Relaxed point defects in OSCa2 (R-3m)

Each is one defect in a periodic cell, named by the atoms that it adds and removes. Nearby atoms may have rearranged, and its site needn't be the most stable one. Unless it was free, the lattice is the bulk crystal's, which may come from another functional.

S in place of one Ca atom (Ca23O12S13, charge +1, atomic moments summing to 0.7 μB), loosely relaxed in r2SCAN:
48
Lattice="-7.3866 2.1323 -6.1203 -1.8467 -7.4632 -6.1203 -9.2333 1.0662 6.1203" pbc="T T T"
O -9.231 -5.329 -12.176
S -9.211 -3.231 -9.098
S -9.227 -5.328 -8.54
Ca -5.511 -5.26 -7.351
Ca -11.16 -2.167 -7.358
Ca -7.313 -2.144 -7.351
O -14.837 -4.262 -6.124
O -12.896 -1.05 -6.103
O -9.218 -1.061 -6.087
O -11.318 -4.13 -6.021
O -7.145 -4.127 -6.034
Ca -7.445 -6.353 -4.886
Ca -3.729 -6.394 -4.874
Ca -9.22 -3.27 -4.884
Ca -16.574 -3.175 -4.9
Ca -7.4 -0.032 -4.877
Ca -11.103 -0.013 -4.849
Ca -12.932 -3.177 -4.715
Ca -5.524 -3.188 -4.734
S -5.516 -5.36 -3.07
S -9.25 -5.34 -3.079
S -11.016 -2.082 -3.057
S -7.398 -2.093 -3.069
S -12.848 1.097 -3.052
S -12.979 -5.349 -3.05
S -14.814 -2.154 -3.027
S -3.693 -2.133 -3.023
S -9.231 1.066 -2.972
S -5.557 1.099 -2.975
Ca -7.39 -4.265 -1.355
Ca -11.089 -4.249 -1.362
Ca -12.899 -1.053 -1.36
Ca -14.768 2.118 -1.364
Ca -1.86 -1.075 -1.323
Ca -9.167 -1.126 -1.233
Ca -5.608 -1.12 -1.237
Ca -11.093 2.223 -1.233
O -9.262 -3.256 0.002
O -12.862 -3.225 0.028
O -11.11 -0.014 0.036
O -3.681 0.01 0.032
O -14.763 0.068 0.023
O -7.391 -0.275 0.093
Ca -9.189 1.091 1.245
Ca -11.093 -2.086 1.272
Ca -12.897 1.032 1.273
Ca -7.368 -2.144 1.405
S -9.275 -1.105 3.07

S in place of one Ca atom (Ca23O12S13, charge -1, atomic moments summing to 0.7 μB), loosely relaxed in r2SCAN:
48
Lattice="-7.3866 2.1323 -6.1203 -1.8467 -7.4632 -6.1203 -9.2333 1.0662 6.1203" pbc="T T T"
S -9.245 -3.229 -9.215
Ca -5.555 -5.337 -7.463
Ca -11.078 -2.065 -7.473
Ca -7.401 -2.233 -7.411
S -9.905 -4.555 -6.795
O -14.797 -4.282 -6.15
O -11.474 -4.29 -6.178
O -12.915 -1.151 -6.133
O -9.205 -1.058 -6.118
O -7.039 -4.135 -6.022
Ca -7.441 -6.324 -4.941
Ca -3.714 -6.43 -4.824
Ca -16.624 -3.243 -4.815
Ca -12.991 -3.193 -4.783
Ca -5.423 -3.183 -4.791
Ca -11.097 -0.012 -4.84
Ca -7.343 0.046 -4.789
Ca -9.027 -3.081 -4.707
S -9.266 1.023 -3.179
S -12.872 -5.367 -3.103
S -5.521 -5.356 -3.082
S -9.231 -5.333 -3.114
S -14.781 -2.162 -3.052
S -11.046 -2.153 -3.112
S -12.968 1.051 -3.134
S -5.544 1.093 -3.063
S -7.283 -2.114 -3.026
S -3.631 -2.104 -3.047
Ca -11.135 2.033 -1.462
Ca -11.061 -4.264 -1.351
Ca -12.901 -1.084 -1.356
Ca -9.158 -1.009 -1.367
Ca -7.367 -4.308 -1.344
Ca -1.804 -1.072 -1.319
Ca -5.558 -0.988 -1.312
Ca -14.765 2.1 -1.347
O -9.242 -3.296 -0.023
O -12.824 -3.185 -0.011
O -14.682 0.025 -0.029
O -11.033 -0.035 -0.047
O -3.711 0.024 -0.043
O -7.407 -0.329 0.099
Ca -7.402 -2.218 1.304
Ca -11.05 -2.142 1.266
Ca -9.15 0.925 1.257
Ca -12.938 1.083 1.328
S -9.237 -1.13 3.073
O -9.216 1.054 6.084

S in place of one Ca atom (Ca23O12S13, charge -3, atomic moments summing to 0.7 μB), loosely relaxed in r2SCAN:
48
Lattice="-7.3866 2.1323 -6.1203 -1.8467 -7.4632 -6.1203 -9.2333 1.0662 6.1203" pbc="T T T"
S -9.281 -3.136 -9.383
Ca -5.75 -5.367 -7.49
Ca -11.057 -2.301 -7.451
Ca -7.514 -2.28 -7.493
S -8.745 -5.075 -6.7
O -14.84 -4.247 -6.169
O -11.55 -4.154 -6.063
O -6.801 -3.913 -6.057
O -9.265 -1.152 -6.141
O -12.981 -1.098 -6.11
Ca -11.132 -0.032 -4.875
Ca -7.412 -6.41 -4.782
Ca -3.713 -6.396 -4.826
Ca -16.672 -3.231 -4.836
Ca -13.034 -3.193 -4.778
Ca -9.249 -3.225 -4.796
Ca -7.4 -0.02 -4.829
Ca -5.352 -3.088 -4.741
S -5.514 0.991 -3.272
S -9.267 1.046 -3.18
S -5.562 -5.318 -3.099
S -7.387 -2.155 -3.1
S -11.107 -2.134 -3.086
S -12.937 1.039 -3.08
S -12.911 -5.338 -3.035
S -9.248 -5.342 -3.005
S -14.841 -2.172 -3.046
S -3.647 -2.103 -2.958
Ca -9.214 -1.036 -1.377
Ca -11.035 2.138 -1.375
Ca -7.39 -4.264 -1.316
Ca -11.102 -4.235 -1.312
Ca -12.965 -1.091 -1.344
Ca -1.835 -1.055 -1.319
Ca -5.679 -0.953 -1.329
Ca -14.758 2.096 -1.31
O -11.027 0.032 -0.061
O -9.254 -3.269 -0.042
O -12.787 -3.09 -0.014
O -3.78 0.016 -0.014
O -0.051 -0.028 -0.025
O -14.609 0.066 -0.016
O -7.535 -0.47 0.054
Ca -9.076 1.154 1.107
Ca -7.435 -2.229 1.343
Ca -11.037 -2.073 1.282
Ca -12.853 1.078 1.281
S -9.234 -1.045 3.083

Ca in place of one O atom (Ca25O11S12, charge +2), relaxed in r2SCAN:
48
Lattice="-7.3866 2.1323 -6.1203 -1.8467 -7.4632 -6.1203 -9.2333 1.0662 6.1203" pbc="T T T"
S -9.23 -3.181 -9.192
Ca -9.206 -5.318 -7.488
Ca -5.592 -5.328 -7.413
Ca -11.129 -2.219 -7.441
Ca -7.408 -2.18 -7.414
O -14.658 -4.317 -6.081
O -11.076 -4.298 -6.123
O -7.404 -4.274 -6.136
O -12.97 -1.092 -6.112
O -9.327 -1.142 -6.132
Ca -7.4 -6.419 -4.819
Ca -12.924 -3.183 -4.792
Ca -9.259 -3.2 -4.82
Ca -5.58 -3.223 -4.818
Ca -11.106 -0.016 -4.773
Ca -3.767 -6.321 -4.733
Ca -16.526 -3.146 -4.706
Ca -7.357 -0.104 -4.731
S -5.602 -5.338 -3.056
S -7.423 -2.185 -3.056
S -3.81 -2.202 -3.075
S -11.074 -2.068 -3.096
S -12.866 1.037 -3.096
S -9.206 1.082 -3.11
S -5.52 1.059 -3.073
S -12.958 -5.291 -3
S -9.186 -5.304 -3.026
S -14.743 -2.118 -3.009
Ca -7.353 -4.246 -1.278
Ca -12.925 -1.067 -1.29
Ca -5.639 -1.067 -1.321
Ca -9.194 -1.004 -1.343
Ca -11.007 2.135 -1.344
Ca -11.046 -3.766 -1.177
Ca -2.293 -1.324 -1.217
Ca -14.323 1.906 -1.175
O -12.909 -3.107 0.027
O -9.217 -3.076 0.037
O -14.684 -0.036 0.028
O -11.045 0.018 0.034
O -7.412 0.018 -0.001
O -3.807 -0.045 -0.013
Ca -9.214 1.075 1.161
Ca -7.369 -2.141 1.33
Ca -11.089 -2.062 1.409
Ca -12.868 1.02 1.41
S -9.213 -1.119 3.118
Ca -9.223 1.069 4.274

Ca in place of one O atom (Ca25O11S12, charge +4), loosely relaxed in r2SCAN:
48
Lattice="-7.3866 2.1323 -6.1203 -1.8467 -7.4632 -6.1203 -9.2333 1.0662 6.1203" pbc="T T T"
S -9.234 -3.207 -9.257
Ca -9.211 -5.31 -7.487
Ca -5.589 -5.353 -7.421
Ca -11.147 -2.239 -7.436
Ca -7.426 -2.176 -7.417
O -9.269 -1.114 -6.164
O -11.086 -4.303 -6.088
O -7.445 -4.305 -6.114
O -12.956 -1.078 -6.099
O -14.714 -4.301 -6.029
Ca -7.459 -6.406 -4.791
Ca -5.648 -3.259 -4.848
Ca -12.891 -3.182 -4.755
Ca -9.283 -3.246 -4.805
Ca -11.049 0.015 -4.84
Ca -3.925 -6.233 -4.668
Ca -7.346 -0.285 -4.674
Ca -16.386 -3.075 -4.618
S -3.882 -2.249 -3.156
S -9.137 1.111 -3.208
S -11.051 -1.983 -3.131
S -12.791 1.013 -3.128
S -5.557 1.065 -3.124
S -5.676 -5.329 -3.006
S -7.461 -2.253 -3.008
S -14.693 -2.082 -2.953
S -12.868 -5.345 -2.875
S -9.291 -5.357 -2.833
Ca -2.391 -1.387 -1.367
Ca -11.024 -3.649 -1.289
Ca -5.661 -1.089 -1.318
Ca -9.182 -0.945 -1.326
Ca -14.223 1.88 -1.287
Ca -10.946 2.116 -1.338
Ca -7.365 -4.253 -1.198
Ca -12.899 -1.059 -1.239
O -12.885 -3.185 0.03
O -14.727 0.023 0.026
O -11.021 0.044 0.044
O -7.413 0.03 0.025
O -3.741 -0.013 -0.037
O -9.235 -3.128 0.085
Ca -9.219 1.071 1.265
Ca -11.054 -2.072 1.412
Ca -7.357 -2.107 1.355
Ca -12.861 1.056 1.426
S -9.219 -1.015 3.256
Ca -9.264 1.062 4.685

Ca in place of one O atom (Ca25O11S12, charge -2), loosely relaxed in r2SCAN:
48
Lattice="-7.3866 2.1323 -6.1203 -1.8467 -7.4632 -6.1203 -9.2333 1.0662 6.1203" pbc="T T T"
S -9.22 -3.163 -9.161
Ca -9.186 -5.304 -7.466
Ca -5.472 -5.382 -7.426
Ca -11.144 -2.193 -7.436
Ca -7.393 -2.057 -7.423
O -11.065 -4.28 -6.152
O -14.576 -4.329 -6.076
O -7.369 -4.251 -6.109
O -9.434 -1.192 -6.105
O -12.976 -1.096 -6.1
Ca -7.414 -6.416 -4.822
Ca -12.914 -3.199 -4.796
Ca -9.26 -3.214 -4.822
Ca -5.552 -3.205 -4.822
Ca -11.116 -0.022 -4.79
Ca -3.736 -6.324 -4.734
Ca -16.545 -3.152 -4.74
Ca -7.344 -0.066 -4.731
S -12.903 -5.306 -3.076
S -9.249 -5.337 -3.106
S -5.602 -5.342 -3.055
S -7.428 -2.182 -3.056
S -3.775 -2.183 -3.076
S -11.062 -2.061 -3.088
S -12.855 1.042 -3.089
S -9.21 1.078 -3.064
S -14.762 -2.128 -3.022
S -5.502 1.062 -3.041
Ca -7.496 -4.329 -1.297
Ca -12.917 -1.065 -1.289
Ca -5.623 -1.092 -1.321
Ca -9.213 -1.038 -1.317
Ca -11.043 2.134 -1.318
Ca -11.089 -3.881 -1.243
Ca -2.211 -1.279 -1.21
Ca -14.44 1.924 -1.241
O -12.934 -3.04 0.044
O -9.187 -3.01 0.047
O -14.631 -0.086 0.046
O -3.906 -0.105 0.012
O -11.05 0.013 0.015
O -7.389 0.016 -0.028
Ca -9.207 1.079 1.211
Ca -7.377 -2.123 1.325
Ca -11.066 -2.063 1.366
Ca -12.856 1.044 1.37
S -9.202 -1.071 3.041
Ca -9.235 1.06 4.514

Ca in place of one O atom (Ca25O11S12, charge -4), relaxed in r2SCAN:
48
Lattice="-7.3866 2.1323 -6.1203 -1.8467 -7.4632 -6.1203 -9.2333 1.0662 6.1203" pbc="T T T"
S -9.235 -3.197 -9.169
Ca -9.207 -5.317 -7.46
Ca -11.108 -2.172 -7.453
Ca -5.517 -5.369 -7.442
Ca -7.406 -2.099 -7.442
O -14.596 -4.261 -6.111
O -11.078 -4.271 -6.123
O -7.409 -4.273 -6.14
O -9.326 -1.222 -6.132
Ca -5.56 -3.211 -4.856
Ca -10.994 0.048 -4.867
Ca -7.429 -6.405 -4.819
Ca -12.882 -3.193 -4.795
Ca -9.256 -3.232 -4.82
Ca -3.902 -6.305 -4.71
Ca -16.408 -3.084 -4.669
Ca -7.406 -0.219 -4.712
S -12.928 -5.324 -3.076
S -9.251 -5.34 -3.097
S -3.796 -2.191 -3.128
S -11.055 -2.033 -3.123
S -12.822 1.039 -3.12
S -5.647 -5.304 -3.002
S -7.413 -2.234 -3.001
S -14.672 -2.076 -2.993
S -9.216 1.072 -3.019
S -5.535 1.056 -3.041
Ca -2.055 -1.191 -1.455
Ca -11.055 -4.037 -1.409
Ca -14.577 2.025 -1.416
Ca -7.475 -4.316 -1.255
Ca -12.902 -1.051 -1.267
Ca -5.585 -1.073 -1.328
Ca -9.213 -1.036 -1.303
Ca -11.041 2.136 -1.304
Ca -11.085 -6.388 -0.006
O -5.539 -3.201 -0.005
O -9.149 -3.05 0.007
O -13.015 -3.041 -0.006
O -14.687 -0.152 -0.005
O -11.06 0.01 0.024
O -7.39 -0.002 -0.002
O -3.869 -0.001 -0.007
Ca -11.073 -2.173 1.318
Ca -7.352 -2.097 1.326
Ca -12.95 1.101 1.32
Ca -9.257 1.053 1.338
S -9.234 -1.081 3.033

Ca in place of one O atom (Ca25O11S12, charge +3, atomic moments summing to 0.2 μB), loosely relaxed in r2SCAN:
48
Lattice="-7.3866 2.1323 -6.1203 -1.8467 -7.4632 -6.1203 -9.2333 1.0662 6.1203" pbc="T T T"
S -9.235 -3.188 -9.195
Ca -9.201 -5.32 -7.484
Ca -5.595 -5.338 -7.405
Ca -11.144 -2.226 -7.425
Ca -7.412 -2.176 -7.407
O -11.074 -4.3 -6.101
O -7.426 -4.285 -6.111
O -12.975 -1.09 -6.092
O -9.29 -1.123 -6.132
O -14.701 -4.298 -6.048
Ca -7.423 -6.413 -4.802
Ca -12.909 -3.192 -4.769
Ca -9.267 -3.221 -4.798
Ca -5.612 -3.243 -4.819
Ca -11.085 -0.005 -4.79
Ca -3.819 -6.282 -4.701
Ca -16.478 -3.117 -4.656
Ca -7.355 -0.167 -4.7
S -3.844 -2.22 -3.097
S -11.069 -2.033 -3.1
S -12.832 1.03 -3.101
S -9.19 1.094 -3.132
S -5.529 1.055 -3.082
S -5.628 -5.343 -3.028
S -7.436 -2.205 -3.027
S -14.718 -2.105 -2.979
S -12.925 -5.314 -2.932
S -9.224 -5.328 -2.939
Ca -2.343 -1.357 -1.272
Ca -12.916 -1.058 -1.258
Ca -5.65 -1.074 -1.301
Ca -9.189 -0.978 -1.326
Ca -10.983 2.125 -1.321
Ca -7.357 -4.248 -1.245
Ca -11.031 -3.711 -1.217
Ca -14.272 1.893 -1.216
O -12.895 -3.141 0.032
O -14.706 -0.001 0.041
O -7.418 0.019 0.025
O -3.762 -0.024 -0.005
O -9.224 -3.111 0.07
O -11.031 0.025 0.052
Ca -9.218 1.077 1.218
Ca -11.074 -2.075 1.427
Ca -7.37 -2.124 1.357
Ca -12.865 1.04 1.427
S -9.22 -1.074 3.185
Ca -9.235 1.066 4.456

Ca in place of one O atom (Ca25O11S12, charge +1, atomic moments summing to 0.4 μB), loosely relaxed in r2SCAN:
48
Lattice="-7.3866 2.1323 -6.1203 -1.8467 -7.4632 -6.1203 -9.2333 1.0662 6.1203" pbc="T T T"
S -9.229 -3.177 -9.192
Ca -9.189 -5.308 -7.49
Ca -5.547 -5.351 -7.424
Ca -11.133 -2.216 -7.439
Ca -7.404 -2.13 -7.426
O -14.653 -4.322 -6.088
O -11.069 -4.303 -6.138
O -7.394 -4.269 -6.123
O -9.374 -1.174 -6.117
Ca -7.412 -6.418 -4.818
Ca -12.924 -3.197 -4.796
Ca -9.263 -3.211 -4.819
Ca -5.557 -3.209 -4.824
Ca -11.119 -0.023 -4.776
Ca -3.769 -6.311 -4.748
Ca -16.512 -3.139 -4.705
Ca -7.352 -0.109 -4.746
S -5.604 -5.336 -3.061
S -7.421 -2.186 -3.061
S -3.796 -2.195 -3.053
S -11.078 -2.069 -3.099
S -12.872 1.035 -3.098
S -9.201 1.085 -3.114
S -5.517 1.056 -3.073
S -12.934 -5.307 -3.048
S -9.211 -5.318 -3.025
S -14.733 -2.112 -3.009
Ca -7.379 -4.261 -1.288
Ca -12.913 -1.061 -1.291
Ca -5.636 -1.072 -1.319
Ca -9.2 -1.006 -1.342
Ca -11.012 2.129 -1.343
Ca -11.066 -3.784 -1.182
Ca -2.263 -1.309 -1.183
Ca -14.348 1.897 -1.175
O -5.601 -3.234 -0.001
O -9.219 -3.069 0.027
O -12.912 -3.049 0.031
O -14.633 -0.067 0.032
O -3.856 -0.067 0.002
O -11.034 0.025 0.021
O -7.413 0.026 -0.015
Ca -9.209 1.08 1.185
Ca -7.383 -2.133 1.325
Ca -11.089 -2.054 1.406
Ca -12.859 1.015 1.409
S -9.216 -1.088 3.068
Ca -9.242 1.057 4.407

Ca in place of one O atom (Ca25O11S12, charge -1, atomic moments summing to 0.4 μB), loosely relaxed in r2SCAN:
48
Lattice="-7.3866 2.1323 -6.1203 -1.8467 -7.4632 -6.1203 -9.2333 1.0662 6.1203" pbc="T T T"
S -9.228 -3.164 -9.162
Ca -9.18 -5.306 -7.478
Ca -5.504 -5.372 -7.419
Ca -11.146 -2.206 -7.443
Ca -7.395 -2.081 -7.424
O -14.595 -4.346 -6.071
O -11.068 -4.295 -6.148
O -7.388 -4.261 -6.112
O -9.426 -1.194 -6.115
O -12.986 -1.1 -6.114
Ca -7.408 -6.413 -4.827
Ca -3.746 -6.324 -4.751
Ca -12.92 -3.201 -4.793
Ca -9.263 -3.208 -4.829
Ca -5.55 -3.207 -4.826
Ca -11.113 -0.017 -4.791
Ca -16.543 -3.147 -4.728
Ca -7.359 -0.083 -4.746
S -12.922 -5.316 -3.065
S -9.22 -5.323 -3.104
S -5.609 -5.337 -3.056
S -7.424 -2.193 -3.059
S -3.787 -2.195 -3.064
S -11.075 -2.066 -3.096
S -12.874 1.036 -3.097
S -9.212 1.082 -3.073
S -5.506 1.053 -3.053
S -14.74 -2.118 -3.012
Ca -7.452 -4.307 -1.29
Ca -12.915 -1.065 -1.296
Ca -5.629 -1.088 -1.325
Ca -9.203 -1.02 -1.328
Ca -11.031 2.13 -1.329
Ca -11.047 -3.85 -1.205
Ca -2.213 -1.292 -1.204
Ca -14.397 1.938 -1.185
O -12.921 -3.033 0.025
O -9.206 -3.008 0.035
O -14.615 -0.082 0.037
O -3.894 -0.093 0.001
O -11.047 0.019 0.017
O -7.399 0.023 -0.018
Ca -9.213 1.083 1.211
Ca -7.389 -2.126 1.329
Ca -11.079 -2.06 1.383
Ca -12.852 1.023 1.393
S -9.222 -1.069 3.047
Ca -9.222 1.069 4.499

Ca in place of one O atom (Ca25O11S12, charge -3, atomic moments summing to 0.4 μB), loosely relaxed in r2SCAN:
48
Lattice="-7.3866 2.1323 -6.1203 -1.8467 -7.4632 -6.1203 -9.2333 1.0662 6.1203" pbc="T T T"
S -9.237 -3.207 -9.172
Ca -5.527 -5.375 -7.457
Ca -9.228 -5.329 -7.458
Ca -7.42 -2.105 -7.458
Ca -11.108 -2.169 -7.45
O -14.595 -4.266 -6.116
O -11.073 -4.279 -6.117
O -7.418 -4.283 -6.139
O -9.321 -1.228 -6.129
O -5.469 -1.194 -6.124
Ca -5.572 -3.216 -4.857
Ca -10.995 0.047 -4.876
Ca -7.437 -6.392 -4.814
Ca -12.89 -3.19 -4.794
Ca -9.25 -3.245 -4.817
Ca -3.916 -6.248 -4.693
Ca -16.395 -3.078 -4.657
Ca -7.362 -0.263 -4.694
S -12.918 -5.331 -3.07
S -3.798 -2.195 -3.138
S -11.046 -2.016 -3.133
S -12.806 1.035 -3.131
S -9.193 1.087 -3.077
S -9.286 -5.36 -3.021
S -5.654 -5.307 -2.998
S -7.423 -2.239 -2.997
S -14.676 -2.077 -2.985
S -5.545 1.061 -3.041
Ca -2.081 -1.201 -1.469
Ca -11.113 -3.967 -1.433
Ca -14.533 1.95 -1.435
Ca -7.463 -4.309 -1.251
Ca -12.9 -1.052 -1.266
Ca -5.582 -1.077 -1.327
Ca -9.216 -1.019 -1.302
Ca -11.03 2.125 -1.305
Ca -11.069 -6.384 -0.049
O -5.54 -3.2 -0.002
O -12.999 -3.07 -0.002
O -9.15 -3.043 -0.001
O -11.057 0.015 0.021
O -7.394 0.009 0.004
O -3.872 0.003 -0.006
Ca -11.051 -2.167 1.336
Ca -7.362 -2.106 1.328
Ca -12.943 1.11 1.339
Ca -9.244 1.058 1.337
S -9.231 -1.062 3.052

Ca in place of one S atom (Ca25O12S11, charge +2), loosely relaxed in r2SCAN:
48
Lattice="-7.3866 2.1323 -6.1203 -1.8467 -7.4632 -6.1203 -9.2333 1.0662 6.1203" pbc="T T T"
S -9.238 -3.17 -9.18
Ca -5.405 -5.289 -7.572
Ca -9.216 -5.312 -7.482
Ca -11.137 -2.158 -7.485
Ca -7.364 -2.14 -7.462
O -7.302 -4.254 -6.237
O -11.16 -4.229 -6.19
O -14.758 -4.317 -6.058
O -5.544 -1.187 -6.056
O -9.24 -1.074 -6.09
O -7.418 2.064 -6
Ca -7.157 -6.389 -5.194
Ca -9.25 -3.145 -4.906
Ca -3.692 -6.402 -4.762
Ca -16.621 -3.183 -4.753
Ca -12.907 -3.206 -4.786
Ca -5.521 -3.208 -4.824
Ca -11.125 -0.013 -4.801
Ca -7.512 -0.059 -4.661
Ca -9.252 -6.243 -3.16
S -12.668 -5.354 -3.09
S -5.739 -5.319 -3.105
S -11.073 -2.154 -3.073
S -7.425 -2.243 -3.057
S -14.751 -2.084 -3.102
S -5.514 1.041 -3.069
S -13.05 1.239 -3.082
S -3.669 -2.154 -3.034
S -9.308 1.079 -3.002
Ca -9.23 -1.131 -1.383
Ca -5.555 -1.134 -1.4
Ca -11.19 2.221 -1.388
Ca -1.822 -1.07 -1.283
Ca -12.917 -1.042 -1.339
Ca -11.087 -4.17 -1.174
Ca -7.385 -4.209 -1.164
Ca -14.802 1.918 -0.774
O -12.886 -3.197 -0.027
O -5.56 -3.185 -0.024
O -9.247 -3.125 0.046
O -11.167 -0.022 -0.027
O -7.387 -0.006 -0.026
O -3.604 -0.01 -0.049
Ca -9.421 1.062 0.895
Ca -7.397 -2.09 1.3
Ca -11.058 -2.094 1.371
Ca -12.818 1.032 1.448
S -9.127 -0.899 3.074

Ca in place of one S atom (Ca25O12S11, charge +4), relaxed in r2SCAN:
48
Lattice="-7.3866 2.1323 -6.1203 -1.8467 -7.4632 -6.1203 -9.2333 1.0662 6.1203" pbc="T T T"
S -9.251 -3.176 -9.284
Ca -9.194 -5.307 -7.561
Ca -5.532 -5.304 -7.537
Ca -11.115 -2.149 -7.505
Ca -7.359 -2.142 -7.529
O -7.43 -4.297 -6.186
O -14.638 -4.319 -6.081
O -11.016 -4.302 -6.122
O -3.837 -4.233 -6.076
O -5.583 -1.22 -6.076
O -9.207 -1.071 -6.139
O -12.894 -1.047 -6.117
Ca -7.292 -6.426 -5.041
Ca -9.209 -3.107 -5.04
Ca -16.543 -3.155 -4.809
Ca -12.863 -3.24 -4.78
Ca -5.545 -3.206 -4.81
Ca -11.134 -0.023 -4.769
Ca -3.907 -6.306 -4.675
Ca -7.414 -0.236 -4.679
S -5.532 1.033 -3.164
S -10.978 -2.295 -3.076
S -14.716 -2.098 -3.111
S -9.237 1.055 -3.109
S -13.022 1.241 -3.068
S -12.663 -5.333 -3.011
S -5.773 -5.295 -3.035
S -7.472 -2.354 -3.038
S -3.69 -2.133 -3.026
Ca -10.055 -5.82 -2.654
Ca -9.212 -1.134 -1.407
Ca -5.57 -1.097 -1.385
Ca -11.12 2.183 -1.408
Ca -12.925 -1.066 -1.347
Ca -1.913 -1.111 -1.281
Ca -7.265 -4.194 -1.059
Ca -11.237 -3.898 -0.915
Ca -14.535 1.802 -0.903
O -10.441 -6.033 -0.552
O -9.208 -3.062 0.043
O -11.143 -0.035 -0.034
O -3.679 0.029 -0.024
O -7.386 0.072 -0.007
Ca -9.378 0.981 0.845
Ca -7.382 -2.056 1.338
Ca -11.008 -1.998 1.46
Ca -12.765 1.064 1.467
S -9.108 -0.851 3.104

Ca in place of one S atom (Ca25O12S11, charge +3, atomic moments summing to 0.3 μB), loosely relaxed in r2SCAN:
48
Lattice="-7.3866 2.1323 -6.1203 -1.8467 -7.4632 -6.1203 -9.2333 1.0662 6.1203" pbc="T T T"
S -9.244 -3.162 -9.29
Ca -9.173 -5.3 -7.582
Ca -5.56 -5.303 -7.499
Ca -7.37 -2.171 -7.5
Ca -11.082 -2.145 -7.476
O -11.064 -4.275 -6.202
O -7.399 -4.274 -6.21
O -14.672 -4.303 -6.102
O -3.812 -4.216 -6.076
O -5.56 -1.204 -6.075
O -12.91 -1.056 -6.114
O -9.193 -1.071 -6.14
Ca -7.383 -6.371 -4.944
Ca -9.211 -3.212 -4.94
Ca -16.562 -3.165 -4.81
Ca -12.866 -3.212 -4.809
Ca -5.528 -3.195 -4.804
Ca -11.118 -0.023 -4.776
Ca -3.869 -6.326 -4.713
Ca -7.413 -0.194 -4.711
S -5.51 1.036 -3.172
S -7.419 -2.276 -3.05
S -11.011 -2.246 -3.055
S -14.722 -2.107 -3.113
S -9.231 1.067 -3.116
S -12.997 1.188 -3.056
S -12.715 -5.31 -3.013
S -5.676 -5.292 -3.05
S -3.678 -2.124 -3.023
Ca -10.161 -5.884 -2.577
Ca -9.192 -1.118 -1.41
Ca -5.553 -1.064 -1.357
Ca -11.104 2.19 -1.409
Ca -12.926 -1.067 -1.347
Ca -1.904 -1.104 -1.281
Ca -7.277 -4.204 -1.172
Ca -11.239 -3.915 -0.93
Ca -14.546 1.812 -0.918
O -10.616 -6.134 -0.404
O -7.386 0.016 -0.078
O -9.215 -3.097 0.013
O -11.106 -0.015 -0.029
O -3.675 0.034 -0.02
Ca -9.287 1.034 0.867
Ca -7.37 -2.078 1.311
Ca -11.004 -1.987 1.44
Ca -12.754 1.059 1.445
S -9.112 -0.907 3.108

Ca in place of one S atom (Ca25O12S11, charge +1, atomic moments summing to 0.4 μB), relaxed in r2SCAN:
48
Lattice="-7.3866 2.1323 -6.1203 -1.8467 -7.4632 -6.1203 -9.2333 1.0662 6.1203" pbc="T T T"
S -9.23 -3.172 -9.178
Ca -5.395 -5.292 -7.551
Ca -9.204 -5.298 -7.462
Ca -11.132 -2.146 -7.459
Ca -7.355 -2.149 -7.442
O -7.22 -4.239 -6.259
O -11.214 -4.207 -6.235
O -5.516 -1.155 -6.058
O -9.248 -1.085 -6.091
O -14.7 -4.373 -5.985
O -7.46 2.001 -5.972
Ca -7.19 -6.332 -5.131
Ca -3.68 -6.41 -4.771
Ca -16.61 -3.19 -4.769
Ca -12.913 -3.205 -4.81
Ca -9.258 -3.208 -4.833
Ca -5.506 -3.19 -4.833
Ca -11.116 0.005 -4.797
Ca -7.506 -0.048 -4.668
Ca -9.424 -6.307 -3.198
S -12.624 -5.372 -3.086
S -5.668 -5.301 -3.115
S -7.407 -2.214 -3.065
S -14.741 -2.094 -3.103
S -11.092 -2.126 -3.078
S -5.507 1.052 -3.057
S -13.074 1.26 -3.082
S -3.664 -2.149 -3.031
S -9.299 1.084 -2.986
Ca -9.229 -1.128 -1.385
Ca -5.559 -1.125 -1.378
Ca -11.197 2.235 -1.394
Ca -7.436 -4.249 -1.252
Ca -1.829 -1.087 -1.262
Ca -12.922 -1.034 -1.334
Ca -11.025 -4.159 -1.209
Ca -14.783 1.965 -0.803
O -12.873 -3.196 -0.01
O -5.561 -3.17 -0.001
O -9.243 -3.091 0.049
O -11.166 -0.016 -0.046
O -7.405 -0.046 -0.043
O -3.632 0.002 -0.041
Ca -9.412 1.083 0.853
Ca -7.405 -2.113 1.283
Ca -11.064 -2.102 1.35
Ca -12.809 1.046 1.447
S -9.175 -0.975 3.083
